Tetragonal Mn7CuN2 from first principles

This crystal was built from Mn7PdN2 (P4/mmm; itself a constructed crystal) by replacing Pd by Cu.

How was it computed?
PBEsol: plane-wave DFT (GPAW), gave the structure
MACE-MPA-0: machine-learned potential, relaxed for itself
r2SCAN: meta-GGA DFT (Quantum ESPRESSO), at the PBEsol geometry

Computing times, on virtual CPUs of a shared Intel Xeon server
Method | k-points | One run
PBEsol (GPAW) | 9×9×4 | 11 min on 8 CPUs
r2SCAN (Quantum ESPRESSO) | 9×9×4 | not given
HSE06 (VASP) | 5×5×3 | not given
MACE-MPA-0 | n/a | under 1 s on 1 CPU
PBEsol+DMFT (w2dynamics) | 12×12×6 | not given
One run is the wall time to compute the 10-atom cell from scratch, at fixed geometry with those k-points, plus any analysis of its bands, orbitals and charges, which differs between methods. DMFT's k-points and times are for primitive cells, which can have fewer atoms, and one run covers its bands and all the iterations of its loop.

The formation energy's elemental references include antiferromagnetic fcc Mn. The density of states is a broadened average over interpolated bands, and can be 20% or more from the value at the Fermi level itself. The spins were started parallel, and another order may lie lower.

Where are the atoms?
The crystal is tetragonal (P4/mmm). Its primitive cell in fractional coordinates:
a, b, c = 3.687, 3.687, 7.595 Å; α, β, γ = 90°, 90°, 90°
N 0 0 0.2519
N 0 0 0.7481
Mn 0 0 0
Mn 0 0 0.5
Mn 0.5 0.5 0
Mn 0 0.5 0.2293
Mn 0 0.5 0.7707
Mn 0.5 0 0.2293
Mn 0.5 0 0.7707
Cu 0.5 0.5 0.5

What does the calculation predict?
Property | Method and value
Formation energy (eV/atom) | MACE-MPA-0 gives −0.208
Spin moment per atom (μB) | r2SCAN gives 2.14
Volume per atom (Å³) | MACE-MPA-0 gives 10.74
Bulk modulus (GPa) | MACE-MPA-0 gives 157
Density of states at E_F (states/eV per atom) | r2SCAN gives 0.50

PBEsol in the program Quantum ESPRESSO has no result, as it failed a test of convergence. Dynamical mean-field theory (PBEsol+DMFT in w2dynamics; U = 6.8 eV and J = 0.76 eV on Mn d; a static U of 6 eV on N p) describes the paramagnet at 600 K. Such results depend on U and J, and some true Mott insulators stay metals. The paramagnet is a metal whose carriers scatter off the localised d electrons of Mn, so no mass enhancement is given. It has unscreened d moments of up to 2.9 μB.

What is known of its stability?
At 0 K, MACE-MPA-0 finds no imaginary vibration in a supercell of 40 atoms.